Relaxed structures: Lu2TlF7

Films of Lu2TlF7 with (100) faces were cut to different thicknesses. Each has the bulk's composition, and bare surfaces. Indices refer to the conventional cell of the ordered crystal (Cmmm). The in-plane lattice was held at the bulk's, and all atoms relaxed.

Lu2TlF7 (Cmmm), relaxed in PBEsol:
{"group": "Cmmm", "cell": {"a": 6.871, "b": 11.101, "c": 4.26}, "sites": [["F", "2c", 0, 0.5, 0.5], ["F", "4i", 0, 0.2955, 0], ["F", "8q", 0.189, 0.1451, 0.5], ["Lu", "4j", 0, 0.307, 0.5], ["Tl", "2a", 0, 0, 0]]}

Lu2TlF7 (Cmmm), relaxed in r2SCAN:
{"group": "Cmmm", "cell": {"a": 6.876, "b": 11.132, "c": 4.27}, "sites": [["F", "2c", 0, 0.5, 0.5], ["F", "4i", 0, 0.2955, 0], ["F", "8q", 0.1891, 0.1452, 0.5], ["Lu", "4j", 0, 0.3071, 0.5], ["Tl", "2a", 0, 0, 0]]}

The (100) surface of Lu2TlF7 (Cmmm), 3.4 Å film, relaxed in HSE06:
10
Lattice="4.2983 0 0 0 11.2811 0 0 0 15.5975" pbc="T T F"
F 2.149 3.59 6.361
F 2.149 7.691 6.361
F 2.149 0 7.799
F 0 1.999 7.799
Lu 2.149 2.194 7.799
Tl 0 5.641 7.799
Lu 2.149 9.087 7.799
F 0 9.282 7.799
F 2.149 3.59 9.236
F 2.149 7.691 9.236

The (100) surface of Lu2TlF7 (Cmmm), 3.4 Å film, relaxed in PBEsol:
10
Lattice="4.2603 0 0 0 11.101 0 0 0 15.5975" pbc="T T F"
F 2.13 3.587 6.371
F 2.13 7.514 6.371
F 2.13 0 7.799
F 0 1.992 7.799
Lu 2.13 2.19 7.799
Tl 0 5.551 7.799
Lu 2.13 8.911 7.799
F 0 9.109 7.799
F 2.13 3.587 9.226
F 2.13 7.514 9.226

The (100) surface of Lu2TlF7 (Cmmm), 3.4 Å film, relaxed in r2SCAN:
10
Lattice="4.2695 0 0 0 11.1296 0 0 0 15.5975" pbc="T T F"
F 2.135 3.598 6.373
F 2.135 7.531 6.373
F 2.135 0 7.799
F 0 1.995 7.799
Lu 2.135 2.194 7.799
Tl 0 5.565 7.799
Lu 2.135 8.935 7.799
F 0 9.134 7.799
F 2.135 3.598 9.224
F 2.135 7.531 9.224

The (100) surface of Lu2TlF7 (Cmmm), 6.9 Å film, relaxed in HSE06:
20
Lattice="4.2983 0 0 0 11.2811 0 0 0 19.0331" pbc="T T F"
F 2.149 3.571 6.365
F 2.149 7.71 6.365
Tl 0 5.641 6.764
F 2.149 0 7.349
F 0 2.076 7.809
F 0 9.205 7.809
Lu 2.149 2.131 7.859
Lu 2.149 9.15 7.859
F 2.149 3.985 9.06
F 2.149 7.296 9.06
F 2.149 1.656 9.974
F 2.149 9.625 9.974
Lu 2.149 3.509 11.174
F 0 3.564 11.224
F 0 7.717 11.224
Lu 2.149 7.772 11.174
F 2.149 5.641 11.684
Tl 0 0 12.27
F 2.149 2.07 12.668
F 2.149 9.211 12.668

The (100) surface of Lu2TlF7 (Cmmm), 6.9 Å film, relaxed in PBEsol:
20
Lattice="4.2603 0 0 0 11.101 0 0 0 19.0331" pbc="T T F"
F 2.13 3.593 6.411
F 2.13 7.508 6.411
Tl 0 5.551 6.877
F 2.13 0 7.343
F 0 2.061 7.794
F 0 9.04 7.794
Lu 2.13 2.117 7.861
Lu 2.13 8.984 7.861
F 2.13 3.943 9.079
F 2.13 7.158 9.079
F 2.13 1.607 9.954
F 2.13 9.494 9.954
Lu 2.13 3.433 11.172
F 0 3.49 11.239
F 0 7.611 11.239
Lu 2.13 7.668 11.172
F 2.13 5.551 11.691
Tl 0 0 12.157
F 2.13 1.958 12.623
F 2.13 9.143 12.623

The (100) surface of Lu2TlF7 (Cmmm), 6.9 Å film, relaxed in r2SCAN:
20
Lattice="4.2695 0 0 0 11.1296 0 0 0 19.0331" pbc="T T F"
F 2.135 3.582 6.403
F 2.135 7.548 6.403
Tl 0 5.565 6.967
F 2.135 0 7.339
F 0 2.069 7.831
F 0 9.06 7.831
Lu 2.135 2.118 7.86
Lu 2.135 9.012 7.86
F 2.135 3.958 9.072
F 2.135 7.172 9.072
F 2.135 1.607 9.961
F 2.135 9.523 9.961
Lu 2.135 3.447 11.173
F 0 3.496 11.203
F 0 7.634 11.203
Lu 2.135 7.683 11.173
F 2.135 5.565 11.694
Tl 0 0 12.066
F 2.135 1.983 12.63
F 2.135 9.146 12.63

The (100) surface of Lu2TlF7 (Cmmm), 10.3 Å film, relaxed in HSE06:
30
Lattice="4.2983 0 0 0 11.2811 0 0 0 22.4688" pbc="T T F"
F 2.149 3.598 6.357
F 2.149 7.683 6.357
Tl 0 5.641 6.811
F 2.149 0 7.342
F 0 2.049 7.793
Lu 2.149 2.143 7.834
Lu 2.149 9.138 7.834
F 0 9.232 7.793
F 2.149 3.927 9.08
F 2.149 7.354 9.08
F 2.149 1.599 9.938
F 2.149 9.682 9.938
Tl 0 0 11.234
F 0 3.291 11.234
Lu 2.149 3.486 11.234
F 2.149 5.641 11.234
Lu 2.149 7.796 11.234
F 0 7.99 11.234
F 2.149 1.599 12.531
F 2.149 9.682 12.531
F 2.149 3.927 13.388
F 2.149 7.354 13.388
Lu 2.149 2.143 14.635
Lu 2.149 9.138 14.635
F 0 2.049 14.676
F 0 9.232 14.676
F 2.149 0 15.127
Tl 0 5.641 15.658
F 2.149 3.598 16.112
F 2.149 7.683 16.112

The (100) surface of Lu2TlF7 (Cmmm), 10.3 Å film, relaxed in PBEsol:
30
Lattice="4.2603 0 0 0 11.101 0 0 0 22.4688" pbc="T T F"
F 2.13 3.608 6.413
F 2.13 7.493 6.413
Tl 0 5.551 6.932
F 2.13 0 7.344
F 0 2.028 7.8
F 0 9.074 7.8
Lu 2.13 2.123 7.852
Lu 2.13 8.978 7.852
F 2.13 3.885 9.104
F 2.13 7.216 9.104
F 2.13 1.547 9.941
F 2.13 9.554 9.941
Tl 0 0 11.234
F 0 3.187 11.234
Lu 2.13 3.41 11.234
F 2.13 5.551 11.234
Lu 2.13 7.691 11.234
F 0 7.914 11.234
F 2.13 1.547 12.528
F 2.13 9.554 12.528
F 2.13 3.885 13.365
F 2.13 7.216 13.365
Lu 2.13 2.123 14.617
Lu 2.13 8.978 14.617
F 0 2.028 14.669
F 0 9.074 14.669
F 2.13 0 15.124
Tl 0 5.551 15.537
F 2.13 3.608 16.056
F 2.13 7.493 16.056

The (100) surface of Lu2TlF7 (Cmmm), 10.3 Å film, relaxed in r2SCAN:
30
Lattice="4.2695 0 0 0 11.1296 0 0 0 22.4688" pbc="T T F"
F 2.135 3.602 6.408
F 2.135 7.527 6.408
Tl 0 5.565 7.031
F 2.135 0 7.338
F 0 2.034 7.836
Lu 2.135 2.125 7.848
Lu 2.135 9.005 7.848
F 0 9.095 7.836
F 2.135 3.903 9.098
F 2.135 7.227 9.098
F 2.135 1.557 9.942
F 2.135 9.572 9.942
Tl 0 0 11.234
F 0 3.203 11.234
Lu 2.135 3.421 11.234
F 2.135 5.565 11.234
Lu 2.135 7.708 11.234
F 0 7.926 11.234
F 2.135 1.557 12.527
F 2.135 9.572 12.527
F 2.135 3.903 13.371
F 2.135 7.227 13.371
F 0 2.034 14.633
Lu 2.135 2.125 14.62
Lu 2.135 9.005 14.62
F 0 9.095 14.633
F 2.135 0 15.13
Tl 0 5.565 15.437
F 2.135 3.602 16.061
F 2.135 7.527 16.061

The (100) surface of Lu2TlF7 (Cmmm), 13.7 Å film, relaxed in HSE06:
40
Lattice="4.2983 0 0 0 11.2811 0 0 0 25.9044" pbc="T T F"
F 2.149 3.591 6.345
F 2.149 7.691 6.345
Tl 0 5.641 6.792
F 2.149 0 7.32
F 0 2.05 7.784
Lu 2.149 2.137 7.823
Lu 2.149 9.144 7.823
F 0 9.231 7.784
F 2.149 3.925 9.063
F 2.149 7.356 9.063
F 2.149 1.597 9.932
F 2.149 9.684 9.932
F 0 3.339 11.24
Lu 2.149 3.476 11.211
F 2.149 5.641 11.227
Lu 2.149 7.805 11.211
F 0 7.942 11.24
Tl 0 0 11.362
F 2.149 1.663 12.538
F 2.149 9.618 12.538
F 2.149 3.978 13.366
F 2.149 7.303 13.366
Tl 0 5.641 14.543
F 2.149 0 14.678
Lu 2.149 2.164 14.694
F 0 2.302 14.665
F 0 8.979 14.665
Lu 2.149 9.117 14.694
F 2.149 4.043 15.973
F 2.149 7.238 15.973
F 2.149 1.715 16.841
F 2.149 9.566 16.841
Lu 2.149 3.504 18.081
F 0 3.59 18.12
F 0 7.691 18.12
Lu 2.149 7.777 18.081
F 2.149 5.641 18.585
Tl 0 0 19.112
F 2.149 2.05 19.56
F 2.149 9.231 19.56

The (100) surface of Lu2TlF7 (Cmmm), 13.7 Å film, relaxed in PBEsol:
40
Lattice="4.2603 0 0 0 11.101 0 0 0 25.9044" pbc="T T F"
F 2.13 3.601 6.413
F 2.13 7.5 6.413
Tl 0 5.551 6.926
F 2.13 0 7.337
F 0 2.03 7.804
F 0 9.071 7.804
Lu 2.13 2.118 7.853
Lu 2.13 8.983 7.853
F 2.13 3.885 9.1
F 2.13 7.216 9.1
F 2.13 1.547 9.947
F 2.13 9.554 9.947
Lu 2.13 3.406 11.225
F 2.13 5.551 11.237
Lu 2.13 7.696 11.225
F 0 3.238 11.254
F 0 7.864 11.254
Tl 0 0 11.358
F 2.13 1.61 12.541
F 2.13 9.491 12.541
F 2.13 3.94 13.364
F 2.13 7.161 13.364
Tl 0 5.551 14.546
F 2.13 0 14.667
Lu 2.13 2.145 14.68
F 0 2.313 14.65
F 0 8.788 14.65
Lu 2.13 8.956 14.68
F 2.13 4.003 15.958
F 2.13 7.098 15.958
F 2.13 1.666 16.805
F 2.13 9.435 16.805
Lu 2.13 3.432 18.051
F 0 3.521 18.101
F 0 7.58 18.101
Lu 2.13 7.669 18.051
F 2.13 5.551 18.568
Tl 0 0 18.979
F 2.13 1.949 19.491
F 2.13 9.152 19.491

The (100) surface of Lu2TlF7 (Cmmm), 13.7 Å film, relaxed in r2SCAN:
40
Lattice="4.2695 0 0 0 11.1296 0 0 0 25.9044" pbc="T T F"
F 2.135 3.594 6.406
F 2.135 7.535 6.406
Tl 0 5.565 7.021
F 2.135 0 7.329
F 0 2.037 7.839
Lu 2.135 2.119 7.849
Lu 2.135 9.01 7.849
F 0 9.093 7.839
F 2.135 3.902 9.092
F 2.135 7.228 9.092
F 2.135 1.555 9.947
F 2.135 9.574 9.947
Lu 2.135 3.416 11.224
F 2.135 5.565 11.237
Lu 2.135 7.713 11.224
F 0 3.251 11.255
F 0 7.879 11.255
Tl 0 0 11.358
F 2.135 1.617 12.542
F 2.135 9.513 12.542
F 2.135 3.948 13.363
F 2.135 7.182 13.363
Tl 0 5.565 14.547
F 0 2.314 14.65
F 0 8.816 14.65
F 2.135 0 14.667
Lu 2.135 2.149 14.681
Lu 2.135 8.981 14.681
F 2.135 4.009 15.958
F 2.135 7.12 15.958
F 2.135 1.663 16.812
F 2.135 9.466 16.812
Lu 2.135 3.446 18.056
F 0 3.528 18.066
F 0 7.601 18.066
Lu 2.135 7.684 18.056
F 2.135 5.565 18.576
Tl 0 0 18.883
F 2.135 1.97 19.499
F 2.135 9.159 19.499
